Relaxed surfaces of KZr7Y14Ni14Si14Cl14 (P-3)

Miller indices refer to the conventional cell with roughly a = 10.4 Å, c = 15.0 Å. A slab's termination, or an adsorbate's site, needn't be the most stable one. Unless it was free, the lattice is the bulk crystal's, which may come from another functional.

A (0001) slab (28 Cl, 2 K, 28 Ni, 28 Si, 28 Y and 14 Zr atoms), relaxed in r2SCAN+rVV10:
128
Lattice="10.4374 0 0 0 18.0781 0 0 0 30.2225" pbc="T T F"
K 10.419 18.006 7.708
Cl 4.452 0.821 9.846
Cl 0.716 2.066 9.773
Cl 7.464 3.372 9.838
Cl 3.719 4.695 9.823
Cl 10.419 5.978 9.819
Cl 6.696 7.271 9.812
Cl 2.928 8.614 9.831
Cl 1.468 16.367 9.825
Cl 8.24 17.597 9.812
Cl 9.652 9.962 9.913
Cl 5.986 11.249 9.911
Cl 2.232 12.523 9.955
Cl 5.279 15.068 10.007
Cl 8.974 13.79 10.059
Y 5.201 9.02 11.447
Y 6.687 1.264 11.542
Y 3.001 2.579 11.521
Y 9.677 3.861 11.524
Y 5.963 5.128 11.497
Y 2.223 6.428 11.475
Y 8.93 7.718 11.477
Y 1.462 10.336 11.547
Y 4.502 12.934 11.626
Y 3.758 16.781 11.596
Y 10.421 18.052 11.599
Y 8.169 11.645 11.656
Y 0.777 14.202 11.671
Y 7.453 15.457 11.717
Si 2.219 0.47 13.328
Si 5.215 3.009 13.345
Si 1.491 4.294 13.332
Si 8.196 5.567 13.329
Si 4.461 6.857 13.285
Si 0.728 8.132 13.306
Si 7.415 9.378 13.272
Si 3.718 10.694 13.29
Si 8.938 1.726 13.352
Ni 2.967 8.559 13.423
Si 3.039 14.662 13.387
Si 9.721 15.942 13.409
Si 5.942 17.246 13.388
Ni 4.457 0.877 13.53
Ni 0.727 2.165 13.463
Ni 7.446 3.431 13.516
Ni 3.72 4.716 13.496
Ni 10.428 5.997 13.472
Ni 6.689 7.26 13.458
Ni 9.674 9.865 13.468
Ni 5.951 11.156 13.49
Ni 1.519 16.379 13.504
Ni 8.2 17.658 13.486
Si 0.003 12.033 13.568
Ni 2.236 12.474 13.553
Si 6.71 13.342 13.557
Ni 8.95 13.761 14.05
Ni 5.237 15.071 14.028
Zr 6.724 1.329 15.142
Zr 2.967 2.586 15.132
Zr 9.709 3.861 15.121
Zr 5.947 5.178 15.102
Zr 2.251 6.453 15.091
Zr 8.932 7.71 15.08
Zr 5.191 8.964 15.072
Zr 1.577 10.169 15.08
Zr 8.118 11.365 15.061
Zr 4.342 12.752 15.083
Zr 0.876 14.366 15.139
Zr 3.641 16.948 15.142
Zr 0.027 0.075 15.151
Zr 7.538 15.752 15.161
Ni 10.419 12.046 16.195
Ni 6.706 13.357 16.173
Ni 1.499 4.323 16.726
Ni 8.21 5.608 16.707
Ni 0.762 8.162 16.692
Ni 7.456 9.459 16.737
Ni 3.7 10.738 16.719
Si 8.946 13.775 16.665
Ni 2.983 14.643 16.67
Si 5.216 15.084 16.655
Ni 9.705 15.961 16.732
Ni 2.252 0.48 16.8
Ni 8.967 1.779 16.764
Ni 5.228 3.042 16.75
Ni 4.491 6.874 16.759
Si 9.714 9.871 16.835
Si 5.936 11.175 16.814
Si 2.18 12.455 16.835
Ni 5.983 17.252 16.754
Si 4.49 0.907 16.917
Si 0.758 2.182 16.938
Si 7.46 3.472 16.893
Si 3.728 4.745 16.89
Si 0.003 6.03 16.878
Si 6.719 7.313 16.871
Si 3 8.569 16.895
Si 1.5 16.423 16.932
Si 8.241 17.739 16.95
Y 8.203 11.66 18.506
Y 5.235 9.065 18.624
Y 1.461 10.336 18.627
Y 4.442 12.916 18.552
Y 0.717 14.183 18.597
Y 7.487 15.472 18.567
Y 6.726 1.321 18.746
Y 2.995 2.611 18.748
Y 9.693 3.911 18.726
Y 5.979 5.178 18.698
Y 2.218 6.46 18.702
Y 8.969 7.775 18.68
Y 3.756 16.781 18.675
Y 0.017 0.019 18.776
Cl 10.378 12.049 20.216
Cl 6.682 13.327 20.163
Cl 2.987 14.594 20.268
Cl 9.67 15.869 20.311
Cl 6.004 17.155 20.31
Cl 2.291 0.425 20.391
Cl 8.96 1.768 20.41
Cl 5.237 3.061 20.403
Cl 1.5 4.344 20.4
Cl 8.192 5.667 20.385
Cl 4.503 6.973 20.45
Cl 0.766 8.218 20.376
Cl 7.416 9.521 20.411
Cl 3.751 10.751 20.397
K 5.237 9.112 22.515

A (0001) slab (56 Cl, 4 K, 56 Ni, 56 Si, 56 Y and 28 Zr atoms), relaxed in r2SCAN+rVV10:
256
Lattice="10.4374 0 0 0 18.0781 0 0 0 44.8851" pbc="T T F"
K 10.412 18.01 7.661
Cl 0.703 2.072 9.727
Cl 4.441 0.829 9.794
Cl 7.454 3.384 9.785
Cl 3.708 4.705 9.775
Cl 10.41 5.988 9.774
Cl 6.686 7.283 9.766
Cl 2.921 8.62 9.79
Cl 1.457 16.372 9.781
Cl 8.232 17.602 9.765
Cl 9.645 9.97 9.867
Cl 5.975 11.254 9.87
Cl 2.223 12.528 9.907
Cl 8.964 13.791 10.014
Cl 5.27 15.073 9.96
Y 5.953 5.141 11.447
Y 2.213 6.435 11.433
Y 8.921 7.728 11.432
Y 5.192 9.027 11.409
Y 6.679 1.273 11.487
Y 2.987 2.587 11.471
Y 9.668 3.869 11.476
Y 1.454 10.341 11.503
Y 3.747 16.787 11.546
Y 8.158 11.648 11.612
Y 4.491 12.94 11.581
Y 0.768 14.208 11.624
Y 10.41 18.058 11.554
Y 7.445 15.462 11.669
Si 4.451 6.861 13.246
Si 7.408 9.383 13.232
Si 2.211 0.48 13.28
Si 8.923 1.737 13.303
Si 5.206 3.019 13.293
Si 1.48 4.3 13.288
Si 8.185 5.575 13.281
Si 0.718 8.138 13.262
Si 3.708 10.7 13.251
Si 3.029 14.67 13.34
Si 5.933 17.257 13.338
Ni 0.716 2.173 13.424
Ni 3.709 4.723 13.445
Ni 10.417 6.004 13.428
Ni 6.679 7.266 13.412
Ni 2.957 8.565 13.381
Ni 9.665 9.871 13.42
Ni 5.942 11.162 13.449
Si 9.71 15.946 13.36
Ni 8.191 17.667 13.44
Ni 4.448 0.888 13.468
Ni 7.435 3.441 13.452
Si 10.431 12.039 13.524
Ni 2.226 12.482 13.499
Si 6.7 13.348 13.513
Ni 1.509 16.387 13.465
Ni 8.939 13.765 14.009
Ni 5.228 15.078 13.975
Zr 8.923 7.712 15.042
Zr 5.184 8.968 15.032
Zr 1.562 10.176 15.041
Zr 8.113 11.369 15.019
Zr 4.329 12.76 15.038
Zr 0.015 0.084 15.091
Zr 6.703 1.349 15.094
Zr 2.971 2.597 15.084
Zr 9.687 3.877 15.076
Zr 5.944 5.177 15.063
Zr 2.24 6.458 15.051
Zr 0.868 14.361 15.088
Zr 7.524 15.76 15.109
Zr 3.64 16.961 15.09
Ni 6.697 13.367 16.114
Ni 10.406 12.055 16.161
Si 8.935 13.786 16.621
Ni 2.975 14.646 16.619
Si 5.205 15.088 16.609
Ni 8.958 1.788 16.72
Ni 5.219 3.047 16.712
Ni 1.493 4.335 16.684
Ni 8.202 5.61 16.673
Ni 4.483 6.881 16.705
Ni 0.751 8.168 16.658
Ni 7.444 9.464 16.683
Ni 3.691 10.744 16.663
Ni 9.692 15.971 16.679
Ni 5.966 17.259 16.704
Ni 2.24 0.487 16.752
Si 10.432 6.038 16.841
Si 6.712 7.314 16.833
Si 9.703 9.876 16.796
Si 5.927 11.186 16.768
Si 2.171 12.46 16.792
Si 4.474 0.913 16.887
Si 0.753 2.201 16.874
Si 7.45 3.475 16.868
Si 3.722 4.753 16.855
Si 2.988 8.575 16.85
Si 1.498 16.422 16.865
Si 8.215 17.75 16.888
Y 8.192 11.669 18.473
Y 4.43 12.921 18.517
Y 0.717 14.184 18.544
Y 7.462 15.484 18.512
Y 0.007 0.031 18.629
Y 5.226 9.073 18.584
Y 1.451 10.348 18.598
Y 3.75 16.773 18.624
Y 6.7 1.32 18.705
Y 2.987 2.629 18.704
Y 9.689 3.926 18.685
Y 5.97 5.183 18.679
Y 2.213 6.469 18.676
Y 8.961 7.782 18.657
Cl 6.675 13.352 20.113
Cl 10.368 12.075 20.17
Cl 2.962 14.618 20.231
Cl 8.194 5.654 20.345
Cl 0.757 8.223 20.329
Cl 7.432 9.543 20.312
Cl 3.726 10.784 20.299
Cl 9.672 15.916 20.286
Cl 5.994 17.161 20.28
Cl 2.229 0.416 20.375
Cl 8.981 1.726 20.396
Cl 5.224 3.045 20.371
Cl 1.484 4.328 20.367
Cl 4.488 6.96 20.363
K 5.231 9.143 22.43
K 10.425 17.975 22.455
Cl 0.731 2.08 24.522
Cl 7.462 3.385 24.54
Cl 3.734 4.711 24.518
Cl 10.432 5.994 24.514
Cl 6.676 7.313 24.489
Cl 2.989 8.623 24.51
Cl 4.462 0.816 24.556
Cl 9.662 9.956 24.605
Cl 5.984 11.201 24.599
Cl 1.493 16.334 24.586
Cl 8.224 17.575 24.573
Cl 2.257 12.499 24.654
Cl 5.289 15.042 24.715
Cl 8.981 13.765 24.772
Y 6.695 1.257 26.228
Y 3.006 2.57 26.209
Y 9.686 3.856 26.206
Y 5.967 5.113 26.201
Y 2.232 6.41 26.181
Y 8.957 7.719 26.18
Y 5.211 9.008 26.257
Y 1.469 10.344 26.261
Y 4.502 12.933 26.341
Y 3.768 16.769 26.287
Y 10.43 18.044 26.301
Y 8.194 11.633 26.373
Y 0.789 14.196 26.368
Y 7.464 15.448 26.413
Si 2.231 0.464 28.035
Si 5.224 3.001 28.044
Si 1.497 4.286 28.03
Si 8.206 5.564 28.017
Si 4.466 6.838 28.011
Si 0.744 8.126 27.998
Si 7.441 9.367 27.997
Si 3.721 10.695 28.02
Si 8.945 1.725 28.052
Ni 2.978 8.552 28.133
Si 3.048 14.658 28.093
Si 9.729 15.931 28.117
Si 5.953 17.241 28.089
Ni 4.468 0.871 28.227
Ni 0.735 2.158 28.18
Ni 7.454 3.429 28.212
Ni 3.726 4.704 28.201
Ni 0 5.992 28.174
Ni 6.698 7.251 28.165
Ni 9.691 9.858 28.181
Ni 5.964 11.146 28.206
Ni 1.528 16.373 28.222
Ni 8.212 17.653 28.202
Si 0.014 12.029 28.276
Ni 2.244 12.472 28.266
Si 6.721 13.332 28.264
Ni 5.25 15.063 28.724
Ni 8.959 13.75 28.771
Zr 6.733 1.327 29.843
Zr 2.978 2.581 29.834
Zr 9.712 3.862 29.822
Zr 5.969 5.163 29.809
Zr 2.247 6.442 29.801
Zr 8.954 7.691 29.791
Zr 5.204 8.955 29.794
Zr 1.579 10.156 29.795
Zr 8.132 11.357 29.776
Zr 4.351 12.756 29.797
Zr 0.889 14.357 29.847
Zr 3.657 16.941 29.844
Zr 0.035 0.071 29.853
Zr 7.543 15.748 29.866
Ni 10.428 12.039 30.91
Ni 6.717 13.352 30.876
Ni 1.51 4.316 31.441
Ni 8.221 5.598 31.433
Ni 0.771 8.151 31.417
Ni 7.465 9.451 31.445
Ni 3.709 10.73 31.42
Si 8.956 13.769 31.372
Ni 2.992 14.636 31.387
Si 5.225 15.078 31.361
Ni 9.714 15.956 31.436
Ni 2.262 0.474 31.504
Ni 8.977 1.773 31.473
Ni 5.239 3.035 31.457
Ni 4.503 6.866 31.461
Si 9.723 9.86 31.547
Si 5.946 11.171 31.525
Si 2.189 12.447 31.545
Ni 5.992 17.246 31.465
Si 4.5 0.901 31.623
Si 0.767 2.178 31.639
Si 7.471 3.464 31.604
Si 3.739 4.739 31.597
Si 0.012 6.02 31.592
Si 6.733 7.302 31.582
Si 3.008 8.559 31.605
Si 1.511 16.417 31.634
Si 8.248 17.734 31.653
Y 8.211 11.655 33.216
Y 5.246 9.059 33.331
Y 1.472 10.33 33.339
Y 4.451 12.909 33.261
Y 0.728 14.178 33.304
Y 7.498 15.469 33.273
Y 9.703 3.898 33.439
Y 5.988 5.17 33.409
Y 2.232 6.452 33.414
Y 8.977 7.766 33.398
Y 3.764 16.776 33.382
Y 0.027 0.012 33.476
Y 6.735 1.311 33.453
Y 3.006 2.604 33.452
Cl 10.386 12.045 34.925
Cl 6.692 13.326 34.871
Cl 2.995 14.589 34.978
Cl 9.681 15.864 35.015
Cl 6.011 17.147 35.018
Cl 2.298 0.419 35.096
Cl 8.97 1.756 35.119
Cl 5.246 3.051 35.111
Cl 1.511 4.334 35.11
Cl 8.202 5.655 35.1
Cl 0.777 8.21 35.091
Cl 7.424 9.515 35.12
Cl 3.761 10.745 35.104
Cl 4.515 6.967 35.158
K 5.244 9.107 37.224

A (3-1-22) slab (56 Cl, 4 K, 56 Ni, 56 Si, 56 Y and 28 Zr atoms), relaxed in r2SCAN+rVV10 with the first 106 atoms held:
256
Lattice="17.998 0 0 -5.8923 24.8199 0 0 0 27.6348" pbc="T T F"
Cl 8.616 4.579 12.048
Cl 6.887 1.033 12.094
Cl 10.344 8.12 12.093
Cl 12.075 11.666 12.097
Cl 13.811 15.21 12.091
Cl -2.425 18.779 12.109
Cl -0.73 22.259 12.104
Si 16.494 2.928 12.228
Si 0.166 6.48 12.24
Si 1.914 10.063 12.241
Si 3.688 13.577 12.226
Si 7.135 20.652 12.22
Si 8.874 24.197 12.239
Si 5.376 17.128 12.273
Y 9.547 1.915 12.415
Y 11.292 5.488 12.421
Y 13.012 9.025 12.41
Y 14.73 12.56 12.399
Y -1.529 16.092 12.432
Y 0.303 19.603 12.365
Y 1.937 23.199 12.427
Y 17.531 0.24 12.504
Y 1.25 3.776 12.491
Y 4.715 10.883 12.487
Y 6.455 14.416 12.519
Y 8.173 17.951 12.509
Y 9.893 21.487 12.497
Y 2.884 7.372 12.554
Si -2.189 9.847 12.645
Si 12.311 2.778 12.68
Si 14.05 6.324 12.699
Si -0.501 13.398 12.693
Si 1.273 16.912 12.677
Si 3.021 20.495 12.679
Si 4.691 24.047 12.691
Cl 2.192 1.123 12.824
Cl 3.917 4.716 12.815
Cl 5.612 8.196 12.81
Cl 7.374 11.765 12.827
Cl 9.11 15.309 12.822
Cl 10.841 18.855 12.826
Cl 12.569 22.396 12.871
Ni 12.016 0.729 13.639
Ni 15.533 7.79 13.625
Ni -0.738 11.329 13.626
Ni 2.719 18.425 13.62
Ni 13.749 4.267 13.651
Ni 0.933 14.891 13.653
Ni 4.406 22.002 13.661
Zr 14.615 1.675 13.974
Zr 16.33 5.155 14.008
Zr 0.08 8.739 14.008
Zr 1.829 12.324 14.008
Zr 3.544 15.804 14.042
Zr 5.292 19.389 14.042
K -2.866 21.149 14.008
Zr 6.974 22.91 13.973
Ni 17.225 2.588 14.362
Ni 0.899 6.149 14.39
Ni 2.625 9.688 14.39
Ni 4.409 13.212 14.365
Ni 6.142 16.75 14.377
Ni 7.86 20.296 14.354
Ni 9.547 23.874 14.396
Cl -0.303 19.902 15.145
Cl 9.049 2.169 15.194
Cl 10.784 5.713 15.188
Cl 12.547 9.282 15.206
Cl 14.242 12.762 15.201
Cl -2.031 16.356 15.191
Cl 1.425 23.443 15.19
Si 16.886 0.566 15.338
Si 0.661 4.08 15.323
Si 4.108 11.155 15.316
Si 5.848 14.7 15.336
Si 7.576 18.251 15.324
Si 9.245 21.803 15.336
Si 2.35 7.631 15.37
Y 11.703 3.063 15.496
Y 13.443 6.595 15.528
Y 15.275 10.107 15.461
Y -1.09 13.703 15.524
Y 0.628 17.238 15.511
Y 2.373 20.811 15.518
Y 4.093 24.348 15.506
Y 1.689 1.386 15.584
Y 3.429 4.919 15.616
Y 5.147 8.454 15.606
Y 6.866 11.99 15.594
Y 8.612 15.563 15.601
Y 10.33 19.099 15.588
Si 12.782 0.351 15.742
Y 11.963 22.695 15.651
Si 14.471 3.901 15.789
Si -1.754 7.415 15.774
Si -0.005 10.998 15.776
Si 1.664 14.551 15.788
Si 3.392 18.101 15.776
Si 5.132 21.647 15.796
Cl 4.348 2.269 15.924
Cl 6.083 5.812 15.918
Cl 7.815 9.358 15.922
Cl 11.271 16.446 15.921
Cl 12.996 20.04 15.911
Cl -3.307 23.519 15.906
Cl 9.543 12.899 15.967
Zr 12.301 2.777 8.231
Zr 14.015 6.308 8.217
Zr -2.247 9.863 8.22
Zr -0.511 13.43 8.214
Zr 1.21 16.958 8.216
Zr 2.955 20.543 8.225
Zr 4.669 24.052 8.227
Ni 12.983 0.251 8.332
Ni 14.711 3.781 8.33
Ni -1.573 7.334 8.332
Ni 0.153 10.899 8.34
Cl 12.117 13.842 8.28
Ni 1.9 14.443 8.326
Ni 3.619 17.996 8.34
Ni 5.374 21.536 8.325
Cl -0.952 24.607 8.836
Cl 10.115 10.482 8.946
Cl -2.708 21.059 8.947
Cl 6.637 3.403 8.974
Si 16.303 5.196 9.042
Cl 8.327 6.866 8.97
Si 0.044 8.75 9.036
Si 1.773 12.311 9.032
Si 3.5 15.847 9.044
Cl 13.534 17.485 8.972
Si 5.241 19.409 9.043
Si 14.583 1.658 9.068
Si 6.967 22.947 9.058
Y 9.185 4.3 9.409
Y 12.618 11.378 9.448
Y 7.354 0.793 9.489
Si 10.093 1.646 9.549
Y 17.258 2.551 9.506
Y 0.943 6.107 9.518
Y 10.826 7.906 9.493
Si 13.546 8.732 9.546
Y 2.68 9.68 9.516
Y 4.422 13.197 9.505
Y 14.366 14.96 9.455
Y 6.117 16.771 9.536
Y -1.988 18.514 9.465
Si 0.751 19.389 9.512
Y 7.9 20.301 9.508
Y -0.257 22.072 9.452
Y 9.643 23.825 9.522
Si 11.83 5.217 9.552
Si -2.694 12.288 9.554
Si -0.973 15.851 9.563
Si 2.459 22.945 9.561
Cl 7.137 14.113 9.747
Cl 8.841 17.593 9.744
Cl 1.921 3.48 9.76
Cl 3.604 7.022 9.773
Cl 5.359 10.542 9.751
Cl 10.559 21.17 9.763
Cl -5.706 24.729 9.772
K 10.099 14.819 10.106
Ni 11.571 3.135 10.568
Ni 13.303 6.674 10.577
Ni 15.035 10.21 10.561
Ni -1.217 13.769 10.571
Ni 0.503 17.317 10.569
Ni 2.232 20.865 10.571
Ni 3.946 24.407 10.575
Zr 12.474 0.493 10.823
Zr 14.204 4.044 10.824
Zr 15.909 7.569 10.792
Zr -0.334 11.161 10.794
Zr 1.39 14.666 10.812
Zr 3.13 18.231 10.797
Zr 4.864 21.797 10.81
K 6.103 5.805 10.891
Ni -1.133 4.928 11.234
Ni 2.336 12.046 11.237
Ni 7.527 22.664 11.246
Ni 15.145 1.385 11.252
Ni 0.561 8.505 11.263
Ni 4.051 15.591 11.254
Ni 5.776 19.12 11.252
Ni 14.221 1.836 16.806
Ni 15.915 5.394 16.836
Ni -0.295 8.921 16.804
Ni 1.387 12.5 16.836
Ni 3.116 16.04 16.814
Ni 4.837 19.586 16.82
Ni 6.599 23.124 16.808
Zr 16.743 2.835 16.884
Zr 0.471 6.327 16.912
Zr 2.22 9.913 16.909
Zr 3.921 13.439 16.875
Zr 5.652 17.001 16.874
Zr 7.369 20.528 16.881
Zr 9.107 24.086 16.905
K 12.153 11.63 17.432
Ni 1.085 3.858 17.743
Ni 4.532 10.957 17.735
Ni 7.984 18.057 17.738
Ni 17.322 0.329 17.754
Ni 2.797 7.414 17.766
Ni 6.236 14.516 17.76
Ni 9.699 21.602 17.753
Si 1.037 1.683 18.39
Si 2.776 5.23 18.41
Si 4.503 8.78 18.403
Cl 14.9 10.287 18.384
Si 6.211 12.318 18.406
Si 7.952 15.893 18.405
Si 9.677 19.42 18.388
Cl 11.521 3.156 18.453
Cl 13.247 6.732 18.472
Cl -1.319 13.779 18.469
Cl 0.426 17.342 18.456
Cl 2.157 20.9 18.457
Si 11.397 22.968 18.454
Cl 3.903 24.445 18.455
Y 12.465 0.508 18.608
Y 3.735 2.562 18.578
Y 14.185 4.048 18.63
Y 5.464 6.12 18.586
Y 15.935 7.585 18.619
Y 7.175 9.664 18.566
Y -0.333 11.135 18.618
Y 8.806 13.268 18.627
Y 1.375 14.687 18.631
Y 10.631 16.769 18.563
Y 3.1 18.243 18.623
Y 12.348 20.315 18.608
Y 4.833 21.792 18.63
Y -3.922 23.843 18.604
Si 15.301 1.324 18.872
Si -0.975 4.86 18.895
Si 0.757 8.408 18.89
Si 2.486 11.959 18.887
Si 4.209 15.505 18.857
Si 5.93 19.053 18.871
Si 7.668 22.587 18.874
Cl 9.692 10.707 19.103
Cl 11.37 14.147 19.1
Cl -3.19 21.295 19.132
Cl 4.377 0.036 19.285
Ni 17.117 2.624 19.271
Cl 6.123 3.599 19.292
Ni 0.848 6.168 19.29
Cl 7.857 7.167 19.315
Ni 2.576 9.719 19.289
Ni 4.293 13.274 19.269
Ni 6.015 16.82 19.264
Cl 13.013 17.784 19.321
Ni 7.751 20.353 19.268
Ni 9.466 23.912 19.297

A (0001) slab (14 Cl, 1 K, 14 Ni, 14 Si, 14 Y and 7 Zr atoms), relaxed in r2SCAN+rVV10 with the first 28 atoms held:
64
Lattice="10.4374 0 0 -5.2187 9.0391 0 0 0 28.1377" pbc="T T F"
Zr 0 0 13.026
Zr 6.669 1.306 13.027
Zr 3.015 2.611 13.027
Zr -0.754 3.917 13.026
Zr 5.972 5.122 13.027
Zr 2.204 6.428 13.026
Zr -1.45 7.733 13.026
Ni 2.233 0.429 14.561
Ni 8.949 1.719 14.561
Ni 5.219 3.013 14.625
Ni 1.5 4.316 14.626
Ni -2.231 5.582 14.626
Ni 4.474 6.891 14.561
Ni 0.731 8.181 14.626
Si 0.754 2.175 14.74
Si -3.713 7.298 14.74
Si 2.958 8.605 14.74
Si 4.461 0.863 14.795
Si 7.46 3.432 14.795
Si 3.735 4.745 14.795
Si 0 6.026 14.797
Y 0 0 16.468
Y 6.691 1.281 16.593
Y 2.982 2.604 16.593
Y -0.735 3.879 16.592
Y 5.982 5.154 16.593
Y 2.227 6.463 16.592
Y -1.492 7.736 16.592
Cl 4.477 0.863 7.805
Cl 0.736 2.135 7.83
Cl 7.452 3.446 7.805
Cl 3.727 4.731 7.805
Cl 0 6.026 7.807
Cl -3.738 7.335 7.83
Cl 3.002 8.609 7.83
Y 6.72 1.29 9.449
Y 2.976 2.575 9.449
Y 5.96 5.174 9.449
Y 0 0 9.501
Y -0.75 3.871 9.45
Y 2.241 6.454 9.45
Y -1.491 7.753 9.45
Si 2.251 0.433 11.315
Si 8.937 1.733 11.315
Si 5.219 3.013 11.264
Si 1.487 4.299 11.273
Si -2.239 5.601 11.273
Si 4.468 6.873 11.315
Si 0.752 8.177 11.273
Ni 4.481 0.86 11.407
Ni 7.452 3.451 11.407
Ni 3.723 4.728 11.407
Ni 0 6.026 11.404
Ni 0.745 2.15 11.474
Ni -3.729 7.319 11.474
Ni 2.984 8.609 11.474
Cl 2.177 0.421 18.326
Cl 8.984 1.675 18.326
Cl 5.219 3.013 18.3
Cl 1.489 4.298 18.312
Cl -2.241 5.601 18.312
Cl 4.495 6.943 18.326
Cl 0.753 8.179 18.312
K 0 0 20.362
